Relaxed surfaces of GdNiO3 (Pnma)

Miller indices refer to the conventional cell with roughly a = 5.5 Å, b = 7.5 Å, c = 5.2 Å. A slab's termination, or an adsorbate's site, needn't be the most stable one. Unless it was free, the lattice is the bulk crystal's, which may come from another functional.

A (121) slab (12 Gd, 12 Ni and 36 O atoms, net moment 96.3 μB), relaxed in RPBE:
60
Lattice="7.7523 0 0 -0.4392 10.84 0 0 0 23.1323" pbc="T T F"
O 3.815 1.623 7.873
O -0.098 3.508 7.882
O 3.983 6.976 7.943
O 7.383 9.062 7.895
O 1.985 5.155 8.277
Gd 1.954 2.743 8.62
Gd 5.697 2.722 8.721
Ni 4.113 0.054 8.888
O 6.079 0.436 8.911
Ni 0.138 5.105 8.869
Gd 2.13 7.942 8.912
Ni -0.141 10.536 8.905
Ni 3.799 5.421 8.951
Gd 5.887 7.781 9.01
O 1.812 10.216 8.959
O 5.842 5.233 9.221
O 0.248 6.843 9.646
O 3.627 3.716 9.84
O 4.153 9.187 9.778
O 0.735 1.347 9.951
O 3.269 6.544 10.48
O 0.515 4.147 10.566
O 7.299 9.56 10.61
O 3.85 0.904 10.668
O 6.002 2.571 10.991
Gd 5.95 0.082 11.272
O 5.831 7.397 11.453
Gd 1.478 10.822 11.501
Ni 0.22 2.551 11.566
Ni 4.096 2.551 11.566
Gd 6.274 5.119 11.631
Ni 0 7.971 11.566
Ni 3.876 7.971 11.566
O 1.922 8.544 11.679
Gd 2.242 5.019 11.861
O 2.19 2.53 12.142
O 4.342 4.197 12.464
O 0.453 6.381 12.522
O 7.677 0.954 12.567
O 4.483 9.397 12.652
O 7.457 3.754 13.181
O 4.565 1.385 13.292
O 3.6 6.754 13.354
O -0.248 9.099 13.486
O 1.91 10.708 13.912
Gd 1.865 8.16 14.122
O 2.112 4.665 14.221
Ni 4.079 5.048 14.244
Ni 0.141 5.405 14.228
O 5.94 5.725 14.173
Gd 5.623 7.999 14.221
Ni 3.953 10.52 14.182
Ni -0.138 10.836 14.264
Gd 2.495 2.379 14.411
Gd 6.237 2.358 14.512
O 5.768 10.786 14.855
O 0.369 6.879 15.237
O 3.769 8.965 15.19
O 0.537 1.593 15.25
O 4.377 3.478 15.259

A (121) slab with H added as an adsorbate (12 Gd, 1 H, 12 Ni and 36 O atoms, net moment 97.1 μB), relaxed in RPBE with the first 35 atoms held:
61
Lattice="7.7523 0 0 -0.4392 10.84 0 0 0 23.1323" pbc="T T F"
O 3.815 1.623 6.623
O -0.098 3.508 6.632
O 7.383 9.062 6.645
O 3.983 6.976 6.693
O 1.985 5.155 7.027
Gd 1.954 2.743 7.37
Gd 5.697 2.722 7.471
Ni 4.113 0.054 7.638
Ni 0.138 5.105 7.619
O 6.079 0.436 7.661
Ni 3.799 5.421 7.701
Gd 2.13 7.942 7.662
O 1.812 10.216 7.709
Ni -0.141 10.536 7.655
Gd 5.887 7.781 7.76
O 5.842 5.233 7.971
O 0.248 6.843 8.396
O 4.153 9.187 8.528
O 3.627 3.716 8.59
O 0.735 1.347 8.701
O 3.269 6.544 9.23
O 0.515 4.147 9.316
O 3.85 0.904 9.418
O 7.299 9.56 9.36
O 6.002 2.571 9.741
Gd 5.95 0.082 10.022
O 5.831 7.397 10.203
Ni 0.22 2.551 10.316
Ni 4.096 2.551 10.316
Ni 0 7.971 10.316
Ni 3.876 7.971 10.316
Gd 1.478 10.822 10.251
Gd 6.274 5.119 10.381
O 1.922 8.544 10.429
Gd 2.242 5.019 10.611
O 2.184 2.526 10.892
O 4.348 4.201 11.218
O 7.676 0.939 11.328
O 0.467 6.4 11.319
O 4.464 9.406 11.403
O 7.46 3.747 11.915
O 4.56 1.377 12.045
O 3.61 6.748 12.103
O -0.253 9.054 12.321
O 1.915 10.678 12.661
Gd 1.913 8.21 12.814
Gd 5.556 7.99 12.93
O 2.113 4.631 12.997
Ni 4.105 5.033 13.013
Ni 0.177 5.312 12.989
O 5.959 5.714 13.034
Ni 3.955 10.53 12.955
Ni -0.144 10.819 13.046
Gd 2.508 2.363 13.157
Gd 6.234 2.337 13.257
O 5.758 10.788 13.633
O 0.544 1.597 14.008
O 4.391 3.448 14.031
O 3.756 8.948 13.954
O 0.529 6.851 14.192
H 0.803 6.515 15.06

A (121) slab with OH added as an adsorbate (12 Gd, 1 H, 12 Ni and 37 O atoms, net moment 95.5 μB), relaxed in RPBE with the first 35 atoms held:
62
Lattice="7.7523 0 0 -0.4392 10.84 0 0 0 23.1323" pbc="T T F"
O 3.815 1.623 6.623
O -0.098 3.508 6.632
O 7.383 9.062 6.645
O 3.983 6.976 6.693
O 1.985 5.155 7.027
Gd 1.954 2.743 7.37
Gd 5.697 2.722 7.471
Ni 4.113 0.054 7.638
Ni 0.138 5.105 7.619
O 6.079 0.436 7.661
Ni 3.799 5.421 7.701
Gd 2.13 7.942 7.662
O 1.812 10.216 7.709
Ni -0.141 10.536 7.655
Gd 5.887 7.781 7.76
O 5.842 5.233 7.971
O 0.248 6.843 8.396
O 4.153 9.187 8.528
O 3.627 3.716 8.59
O 0.735 1.347 8.701
O 3.269 6.544 9.23
O 0.515 4.147 9.316
O 3.85 0.904 9.418
O 7.299 9.56 9.36
O 6.002 2.571 9.741
Gd 5.95 0.082 10.022
O 5.831 7.397 10.203
Ni 0.22 2.551 10.316
Ni 4.096 2.551 10.316
Ni 0 7.971 10.316
Ni 3.876 7.971 10.316
Gd 1.478 10.822 10.251
Gd 6.274 5.119 10.381
O 1.922 8.544 10.429
Gd 2.242 5.019 10.611
O 2.198 2.517 10.912
O 4.334 4.218 11.19
O 7.688 0.946 11.294
O 0.455 6.369 11.261
O 4.445 9.455 11.458
O 4.639 1.386 11.953
O 7.406 3.733 11.976
O 3.606 6.79 12.062
O -0.219 9.049 12.146
O 1.893 10.645 12.577
Ni 4.114 5.093 12.943
O 5.947 5.782 12.883
Gd 1.884 8.146 12.859
Ni -0.083 10.794 12.944
O 2.129 4.666 12.959
Ni 0.13 5.393 12.966
Gd 5.616 8.06 12.968
Ni 3.943 10.561 12.973
Gd 2.56 2.341 13.234
Gd 6.21 2.239 13.366
O 5.886 10.632 13.547
O 0.567 1.529 13.978
O 4.44 3.604 13.956
O 0.385 6.863 13.98
O 3.747 8.968 13.978
O 4.098 0.893 14.475
H 4.022 0.267 15.215

A (121) slab with OH added as an adsorbate (12 Gd, 1 H, 12 Ni and 37 O atoms, net moment 95.2 μB), relaxed in RPBE with the first 35 atoms held:
62
Lattice="7.7523 0 0 -0.4392 10.84 0 0 0 23.1323" pbc="T T F"
O 3.815 1.623 6.623
O -0.098 3.508 6.632
O 7.383 9.062 6.645
O 3.983 6.976 6.693
O 1.985 5.155 7.027
Gd 1.954 2.743 7.37
Gd 5.697 2.722 7.471
Ni 4.113 0.054 7.638
Ni 0.138 5.105 7.619
O 6.079 0.436 7.661
Ni 3.799 5.421 7.701
Gd 2.13 7.942 7.662
O 1.812 10.216 7.709
Ni -0.141 10.536 7.655
Gd 5.887 7.781 7.76
O 5.842 5.233 7.971
O 0.248 6.843 8.396
O 4.153 9.187 8.528
O 3.627 3.716 8.59
O 0.735 1.347 8.701
O 3.269 6.544 9.23
O 0.515 4.147 9.316
O 3.85 0.904 9.418
O 7.299 9.56 9.36
O 6.002 2.571 9.741
Gd 5.95 0.082 10.022
O 5.831 7.397 10.203
Ni 0.22 2.551 10.316
Ni 4.096 2.551 10.316
Ni 0 7.971 10.316
Ni 3.876 7.971 10.316
Gd 1.478 10.822 10.251
Gd 6.274 5.119 10.381
O 1.922 8.544 10.429
Gd 2.242 5.019 10.611
O 2.193 2.532 10.893
O 4.338 4.203 11.196
O 7.697 0.946 11.295
O 0.447 6.353 11.359
O 4.478 9.415 11.394
O 7.452 3.726 11.898
O 4.563 1.441 12.114
O 3.593 6.788 12.069
O -0.247 9.116 12.155
O 1.921 10.678 12.632
O 5.891 5.763 12.781
O 2.179 4.701 12.931
Gd 1.826 8.151 12.868
Ni 3.956 10.546 12.923
Ni 4.078 5.067 12.971
Ni 0.027 5.409 13.024
Gd 5.654 8.054 12.985
Ni -0.131 10.835 12.973
Gd 2.502 2.414 13.171
Gd 6.319 2.458 13.413
O 5.783 10.765 13.595
O 3.757 8.982 13.925
O 0.583 1.513 13.999
O 4.345 3.545 14.027
O 0.173 7.004 13.969
O 7.505 4.316 14.531
H 7.228 4.933 15.23

A (121) slab (16 Gd, 16 Ni and 48 O atoms, net moment 127.2 μB), relaxed in RPBE:
80
Lattice="7.7523 0 0 -0.4392 10.84 0 0 0 27.8339" pbc="T T F"
O 0.024 8.264 8.483
O 7.023 9.479 8.504
O 3.857 1.743 8.848
O 0.105 3.537 8.963
O 3.932 6.98 9.013
Gd 5.741 2.772 9.685
Ni 4.118 0.12 9.834
Gd 2.024 2.607 9.839
Ni -0.258 10.695 9.835
O 6.07 0.526 9.89
Gd 5.933 7.833 9.937
O 1.745 10.368 9.853
Ni 0.051 5.06 10.025
Gd 2.101 8.091 9.959
O 5.872 5.234 10.084
Ni 3.999 5.537 10.123
O 0.222 6.811 10.728
O 4.133 9.234 10.732
O 3.676 3.809 10.89
O 0.64 1.344 11.037
O 3.12 6.499 11.406
O 7.19 9.478 11.42
O 0.704 4.157 11.516
O 3.817 0.99 11.603
O 6.03 2.666 11.965
Gd 5.914 0.083 12.284
O 5.788 7.334 12.405
O 1.854 8.544 12.443
Gd 1.458 10.82 12.422
Ni -0.046 7.9 12.469
Ni 3.844 7.985 12.482
Ni 0.236 2.535 12.603
Ni 4.151 2.619 12.572
Gd 6.348 5.096 12.697
Gd 2.308 5.015 12.949
O 2.235 2.554 13.125
O 4.418 4.259 13.597
O 0.495 6.344 13.605
O 7.649 0.863 13.653
O 4.344 9.48 13.672
O 4.638 1.475 14.181
O 7.504 3.698 14.162
O 3.6 6.834 14.229
O -0.322 8.919 14.237
O 1.861 10.623 14.708
Gd 1.788 8.163 14.885
Gd 5.5 8.082 15.137
Ni 3.86 10.643 15.231
Ni -0.055 10.558 15.262
Gd 2.638 2.357 15.412
O 2.241 4.634 15.391
Ni 0.252 5.193 15.351
Ni 4.141 5.278 15.365
O 6.06 5.844 15.429
Gd 6.374 2.255 15.55
O 5.818 10.512 15.869
O 0.718 1.348 16.231
O 3.392 9.021 16.317
O 4.658 3.7 16.414
O 0.976 6.679 16.428
O 3.895 0.994 16.797
O 0.419 9.369 16.944
O -0.037 3.944 17.102
O 3.874 6.367 17.106
Ni 0.097 7.641 17.711
O 5.976 7.944 17.75
Ni 4.044 8.118 17.809
O 6.217 1.812 17.944
Gd 1.995 5.087 17.875
Gd 5.915 5.345 17.896
Ni 0.417 2.218 18
Ni 4.354 2.483 17.999
O 2.35 2.81 17.981
Gd 2.072 10.57 17.995
Gd 6.107 10.406 18.149
O 0.164 6.197 18.821
O 3.991 9.641 18.871
O 0.678 0.595 18.986
O 4.825 3.699 19.33
O 4.072 4.914 19.351

A (121) slab with O added as an adsorbate (16 Gd, 16 Ni and 49 O atoms, net moment 127.5 μB), relaxed in RPBE with the first 40 atoms held:
81
Lattice="7.7523 0 0 -0.4392 10.84 0 0 0 27.8339" pbc="T T F"
O 0.024 8.264 7.233
O 7.023 9.479 7.254
O 3.857 1.743 7.598
O 0.105 3.537 7.713
O 3.932 6.98 7.763
Gd 5.741 2.772 8.435
Ni 4.118 0.12 8.584
O 6.07 0.526 8.64
Gd 2.024 2.607 8.589
O 1.745 10.368 8.603
Ni -0.258 10.695 8.585
Gd 5.933 7.833 8.687
Gd 2.101 8.091 8.709
Ni 0.051 5.06 8.775
O 5.872 5.234 8.834
Ni 3.999 5.537 8.873
O 0.222 6.811 9.478
O 4.133 9.234 9.482
O 3.676 3.809 9.64
O 0.64 1.344 9.787
O 3.12 6.499 10.156
O 7.19 9.478 10.17
O 0.704 4.157 10.266
O 3.817 0.99 10.353
O 6.03 2.666 10.715
Gd 5.914 0.083 11.034
O 5.788 7.334 11.155
Ni -0.046 7.9 11.219
Ni 3.844 7.985 11.232
O 1.854 8.544 11.193
Gd 1.458 10.82 11.172
Ni 4.151 2.619 11.322
Ni 0.236 2.535 11.353
Gd 6.348 5.096 11.447
Gd 2.308 5.015 11.699
O 2.235 2.554 11.875
O 4.418 4.259 12.347
O 7.649 0.863 12.403
O 0.495 6.344 12.355
O 4.344 9.48 12.422
O 7.504 3.707 12.91
O 4.626 1.439 12.97
O 3.589 6.825 12.966
O -0.297 8.931 12.97
O 1.885 10.629 13.449
Gd 1.798 8.16 13.686
Gd 5.527 8.063 13.914
Ni -0.038 10.584 13.992
Ni 3.869 10.638 13.996
O 2.198 4.639 14.104
Ni 0.229 5.176 14.083
Ni 4.114 5.256 14.096
O 6.048 5.794 14.111
Gd 2.632 2.348 14.193
Gd 6.358 2.261 14.298
O 5.822 10.558 14.578
O 0.683 1.395 14.94
O 3.547 9.009 14.977
O 4.627 3.658 15.127
O 0.815 6.646 15.11
O 3.831 0.929 15.608
O 0.456 9.447 15.641
O -0.043 3.978 15.841
O 3.854 6.305 15.813
O 5.991 7.925 16.318
Gd 5.942 5.418 16.611
Ni 0.264 7.754 16.595
O 6.223 1.818 16.665
Ni 0.459 2.239 16.714
Ni 4.325 2.496 16.719
O 2.346 2.915 16.707
Gd 1.95 5.236 16.686
Ni 3.947 8.048 16.656
Gd 2.134 10.372 16.928
Gd 6.151 10.403 16.851
O 2.091 7.988 17.25
O 0.078 6.224 17.627
O 0.735 0.639 17.706
O 4.184 9.628 17.675
O 4.828 3.725 18.029
O 4.097 4.93 18.11

A (121) slab with O2H added as an adsorbate (16 Gd, 1 H, 16 Ni and 50 O atoms, net moment 126.3 μB), relaxed in RPBE with the first 40 atoms held:
83
Lattice="7.7523 0 0 -0.4392 10.84 0 0 0 27.8339" pbc="T T F"
O 0.024 8.264 7.233
O 7.023 9.479 7.254
O 3.857 1.743 7.598
O 0.105 3.537 7.713
O 3.932 6.98 7.763
Gd 5.741 2.772 8.435
Ni 4.118 0.12 8.584
O 6.07 0.526 8.64
Gd 2.024 2.607 8.589
O 1.745 10.368 8.603
Ni -0.258 10.695 8.585
Gd 5.933 7.833 8.687
Gd 2.101 8.091 8.709
Ni 0.051 5.06 8.775
O 5.872 5.234 8.834
Ni 3.999 5.537 8.873
O 0.222 6.811 9.478
O 4.133 9.234 9.482
O 3.676 3.809 9.64
O 0.64 1.344 9.787
O 3.12 6.499 10.156
O 7.19 9.478 10.17
O 0.704 4.157 10.266
O 3.817 0.99 10.353
O 6.03 2.666 10.715
Gd 5.914 0.083 11.034
O 5.788 7.334 11.155
Ni -0.046 7.9 11.219
Ni 3.844 7.985 11.232
O 1.854 8.544 11.193
Gd 1.458 10.82 11.172
Ni 4.151 2.619 11.322
Ni 0.236 2.535 11.353
Gd 6.348 5.096 11.447
Gd 2.308 5.015 11.699
O 2.235 2.554 11.875
O 4.418 4.259 12.347
O 7.649 0.863 12.403
O 0.495 6.344 12.355
O 4.344 9.48 12.422
O 7.509 3.699 12.905
O 4.648 1.45 12.957
O 3.591 6.831 12.963
O -0.295 8.937 12.966
O 1.893 10.632 13.445
Gd 1.787 8.159 13.669
Gd 5.539 8.079 13.858
Ni -0.025 10.576 14.009
Ni 3.875 10.629 14.012
O 2.223 4.646 14.136
Ni 0.225 5.191 14.083
Ni 4.139 5.268 14.091
O 6.051 5.815 14.102
Gd 2.667 2.345 14.171
Gd 6.381 2.228 14.297
O 5.85 10.497 14.646
O 0.723 1.39 14.95
O 3.464 9.009 15.044
O 4.671 3.685 15.143
O 0.832 6.694 15.178
O 3.869 0.957 15.595
O 0.542 9.418 15.642
O -0.043 3.981 15.825
O 3.871 6.356 15.808
O 6.003 7.883 16.333
Ni 4.114 8.094 16.531
Gd 2.012 5.106 16.584
Gd 5.974 5.391 16.591
Ni 0.249 7.735 16.592
O 6.253 1.786 16.68
Ni 0.441 2.273 16.707
Ni 4.393 2.48 16.728
O 2.367 2.866 16.697
Gd 2.107 10.521 16.903
Gd 6.232 10.338 16.97
O 4.098 9.589 17.628
O 0.743 0.758 17.711
O 0.243 6.197 17.651
O 4.893 3.72 18.029
O 4.145 4.929 18.05
O 0.277 8.872 18.092
H 0.133 7.253 19.042
O 0.007 8.204 19.355

A (121) slab (16 Gd, 16 Ni and 48 O atoms, net moment 132 μB), relaxed in r2SCAN:
80
Lattice="7.5775 0 0 -0.3077 10.644 0 0 0 27.6917" pbc="T T F"
O 0.08 8.181 8.484
O 6.898 9.38 8.488
O 3.768 1.722 8.804
O 0.147 3.436 8.973
O 3.812 6.982 8.996
Gd 5.609 2.762 9.644
O 5.693 5.212 9.681
Ni 3.97 0.147 9.794
O 1.742 10.323 9.813
Ni -0.22 10.566 9.823
O 5.848 0.526 9.868
Gd 1.984 2.498 9.87
Gd 5.813 7.787 9.872
Gd 2.012 8.037 9.94
Ni -0.03 5.005 9.985
Ni 3.936 5.52 10.049
O 0.187 6.732 10.732
O 4.046 9.138 10.733
O 3.581 3.84 10.82
O 0.475 1.358 11.053
O 3.081 6.416 11.34
O 7.075 9.365 11.353
O 3.625 1.07 11.493
O 0.505 4.146 11.551
O 5.818 2.695 11.931
Gd 5.702 0.159 12.243
Gd 1.784 0.043 12.409
O 5.65 7.295 12.388
Ni -0.041 7.823 12.412
Ni 3.74 7.907 12.401
O 1.811 8.423 12.388
Ni 3.983 2.634 12.502
Ni 0.138 2.562 12.561
Gd 6.138 5.074 12.743
Gd 2.188 5.002 12.861
O 2.098 2.57 13.011
O 7.391 0.973 13.6
O 4.243 4.186 13.588
O 0.442 6.33 13.581
O 4.192 9.398 13.574
O 4.437 1.466 14.091
O 7.328 3.685 14.118
O 3.501 6.753 14.111
O 7.277 8.897 14.104
O 1.844 10.513 14.68
Gd 1.755 8.08 14.83
Gd 5.382 8.009 14.948
Ni 3.804 10.521 15.131
Ni -0.041 10.449 15.19
Gd 2.467 2.396 15.283
O 2.131 4.659 15.304
Ni 0.203 5.175 15.291
Ni 3.983 5.26 15.28
O 5.87 5.788 15.303
Gd 6.126 2.28 15.448
O 5.702 10.388 15.761
O 3.438 8.936 16.141
O 0.625 1.368 16.199
O 4.445 3.717 16.338
O 0.861 6.667 16.352
O 3.775 1.081 16.639
O 0.362 9.243 16.872
O -0.103 3.944 16.958
O 3.755 6.35 16.959
Ni 0.006 7.563 17.643
Ni 3.972 8.078 17.707
O 5.98 1.913 17.824
Gd 1.931 5.046 17.752
Gd 5.707 5.296 17.819
Gd 1.959 10.585 17.822
Ni 0.28 2.292 17.898
Ni 4.163 2.516 17.868
O 2.201 2.76 17.879
O 5.827 7.871 18.011
Gd 5.911 10.32 18.048
O 0.131 6.101 18.696
O 3.796 9.646 18.719
O 0.483 0.717 18.888
O 4.622 3.703 19.203
O 3.862 4.902 19.208

A (121) slab (16 Gd, 16 Ni and 48 O atoms, net moment 128 μB), relaxed in r2SCAN:
80
Lattice="7.5775 0 0 -0.3077 10.644 0 0 0 25.6645" pbc="T T F"
O 3.722 1.66 7.87
O -0.099 3.531 7.871
O 3.885 6.929 7.939
O -0.207 8.844 7.93
O 1.926 5.162 8.327
Gd 1.9 2.748 8.672
Gd 5.588 2.69 8.738
Ni 3.97 0.097 8.857
O 5.881 0.4 8.876
Ni 0.102 5.08 8.869
Ni 3.729 5.398 8.917
Gd 2.003 7.868 8.898
O 1.822 10.152 8.91
Ni -0.094 10.384 8.873
Gd 5.76 7.725 9.004
O 5.708 5.222 9.186
O 0.217 6.74 9.795
O 4.062 9.083 9.824
O 0.556 1.379 9.893
O 3.565 3.745 9.861
O 3.273 6.466 10.418
O 3.71 1.017 10.548
O 0.461 4.102 10.498
O 7.153 9.422 10.507
O 5.838 2.587 10.991
Gd 5.726 0.103 11.289
Gd 1.828 0.045 11.371
Ni 0.162 2.539 11.498
Ni 3.965 2.598 11.508
O 5.667 7.367 11.453
Ni -0.009 7.848 11.485
Ni 3.775 7.916 11.477
O 1.869 8.396 11.473
Gd 6.091 5.101 11.575
Gd 2.166 5.01 11.75
O 2.075 2.556 11.994
O 4.213 4.194 12.507
O 7.447 0.977 12.55
O 0.424 6.299 12.559
O 4.201 9.371 12.628
O 7.319 3.712 13.037
O 4.38 1.462 13.114
O 3.519 6.783 13.105
O 7.307 8.889 13.157
O 1.867 10.526 13.67
Gd 1.776 8.073 13.915
Gd 5.429 7.982 14.089
O 2.073 4.687 14.191
Ni 0.167 5.167 14.187
Ni 3.952 5.235 14.179
O 5.853 5.715 14.211
Ni -0.022 10.485 14.157
Ni 3.78 10.544 14.166
Gd 2.422 2.394 14.293
Gd 6.102 2.335 14.375
O 5.682 10.495 14.674
O 0.541 1.422 15.117
O 4.367 3.66 15.158
O 0.67 6.617 15.246
O 3.482 8.981 15.167
O 3.694 1.06 15.771
O 7.458 4 15.84
O 0.378 9.338 15.803
O 3.725 6.343 15.869
O 5.812 7.861 16.478
Gd 5.76 5.358 16.66
Ni 0.213 7.685 16.747
O 5.947 2.038 16.788
Ni 0.28 2.342 16.807
Ni 4.037 2.698 16.792
O 2.12 2.93 16.754
Gd 1.94 5.215 16.767
Ni 3.841 8.003 16.795
Gd 5.932 10.392 16.927
Gd 2.043 10.335 16.992
O 2.017 7.921 17.337
O 4.15 4.239 17.735
O 0.058 6.154 17.726
O 0.528 0.778 17.795
O 4.042 9.552 17.793

A (100) slab (8 Gd, 8 Ni and 24 O atoms, net moment 64 μB), relaxed in r2SCAN:
40
Lattice="5.2482 0 0 0 7.4814 0 0 0 25.7972" pbc="T T F"
O 0.967 3.887 7.877
O 0.967 7.335 7.877
Gd 0.141 1.87 8.57
O 3.061 5.611 8.62
O 2.336 1.87 8.842
Ni 2.522 3.824 8.845
Ni 2.522 7.398 8.845
Gd 0.072 5.611 9.054
O 4.146 0.305 9.828
O 4.146 3.436 9.828
O 1.574 4.091 10.517
O 1.574 7.131 10.517
Gd 2.76 1.87 11.149
O 4.777 5.611 11.401
O 0.458 1.87 11.501
Ni 5.243 3.761 11.506
Ni 5.243 7.461 11.506
Gd 2.564 5.611 11.943
O 3.706 0.332 12.603
O 3.706 3.408 12.603
O 1.082 4.073 13.194
O 1.082 7.149 13.194
Gd 5.189 1.87 13.855
Ni 2.619 0.021 14.291
Ni 2.619 3.72 14.291
O 3.082 5.611 14.296
O 2.153 1.87 14.397
Gd 0.136 5.611 14.648
O 4.198 0.35 15.28
O 4.198 3.391 15.28
O 1.522 4.045 15.969
O 1.522 7.177 15.969
Gd 2.696 1.87 16.744
Ni 5.146 0.083 16.952
Ni 5.146 3.658 16.952
O 4.96 5.611 16.955
O 0.436 1.87 17.178
Gd 2.765 5.611 17.227
O 3.591 0.147 17.92
O 3.591 3.594 17.92

A (001) slab (12 Gd, 12 Ni and 36 O atoms, net moment 96 μB), relaxed in r2SCAN:
60
Lattice="5.4658 0 0 0 7.4814 0 0 0 30.6226" pbc="T T F"
O 3.747 3.901 7.882
O 3.747 7.322 7.882
O 5.36 1.87 8.336
Gd 2.585 5.611 8.695
Ni 5.341 0.025 8.805
Gd 3.084 1.87 8.772
Ni 5.341 3.715 8.805
O 0.209 5.611 9.049
O 1.551 0.322 9.731
O 1.551 3.419 9.731
O 4.331 0.339 10.427
O 4.331 3.401 10.427
O 2.898 5.611 10.9
Gd 0.361 1.87 11.273
Ni 2.723 3.743 11.374
Gd 5.173 5.611 11.418
Ni 2.723 7.479 11.374
O 2.599 1.87 11.836
O 1.135 4.097 12.418
O 1.135 7.125 12.418
O 3.869 4.09 12.96
O 3.869 7.132 12.96
O 5.363 1.87 13.527
Gd 2.418 5.611 13.929
Ni 0.016 3.742 13.997
Ni 0.016 7.48 13.997
Gd 3.096 1.87 14.074
O 0.14 5.611 14.461
O 1.637 0.344 15.05
O 1.637 3.397 15.05
O 4.37 0.344 15.573
O 4.37 3.397 15.573
O 2.873 5.611 16.162
Gd 0.363 1.87 16.549
Ni 2.749 3.742 16.625
Ni 2.749 7.48 16.625
Gd 5.151 5.611 16.694
O 2.63 1.87 17.096
O 1.137 4.09 17.662
O 1.137 7.132 17.662
O 3.868 4.097 18.204
O 3.868 7.125 18.204
O 5.332 1.87 18.786
Ni 5.456 3.743 19.249
Gd 2.44 5.611 19.204
Ni 5.456 7.479 19.249
Gd 3.094 1.87 19.35
O 0.165 5.611 19.723
O 1.598 0.339 20.195
O 1.598 3.401 20.195
O 4.284 0.322 20.892
O 4.284 3.419 20.892
O 2.942 5.611 21.574
Ni 2.608 0.025 21.818
Ni 2.608 3.715 21.818
Gd 0.351 1.87 21.851
Gd 5.318 5.611 21.927
O 2.627 1.87 22.286
O 1.014 3.901 22.741
O 1.014 7.322 22.741

A (010) slab (8 Gd, 8 Ni and 24 O atoms, net moment 64 μB), relaxed in r2SCAN with the first 14 atoms held:
40
Lattice="5.2482 0 0 0 5.4658 0 0 0 28.8151" pbc="T T F"
Ni 0 0 11.773
Ni 2.624 2.733 11.773
O 3.685 1.109 12.116
O 4.187 3.842 12.116
O 0.463 0.114 13.644
Gd 5.169 2.39 13.644
O 2.161 2.847 13.644
Gd 2.703 5.123 13.644
O 3.685 1.109 15.171
O 4.187 3.842 15.171
Ni 0 0 15.514
Ni 2.624 2.733 15.514
O 1.061 1.624 15.857
O 1.563 4.356 15.857
O 3.678 1.193 7.87
O 4.194 3.926 7.87
Ni 5.174 0.122 8.074
Ni 2.698 2.855 8.074
O 1.152 1.574 8.386
O 1.472 4.307 8.386
Gd 2.535 0.307 9.788
Gd 0.089 3.04 9.788
O 3.061 2.638 9.973
O 4.811 5.371 9.973
O 1.056 1.619 11.45
O 1.569 4.352 11.45
Gd 2.556 0.358 17.343
Gd 0.068 3.091 17.343
O 3.086 2.616 17.378
O 4.786 5.349 17.378
O 1.021 1.668 18.989
O 1.603 4.4 18.989
Ni 2.648 2.725 19.3
Ni 5.224 5.458 19.3
O 3.653 1.082 19.645
O 4.22 3.815 19.645
Gd 0.098 2.366 20.926
Gd 2.526 5.098 20.926
O 0.373 0.148 21.342
O 2.251 2.881 21.342
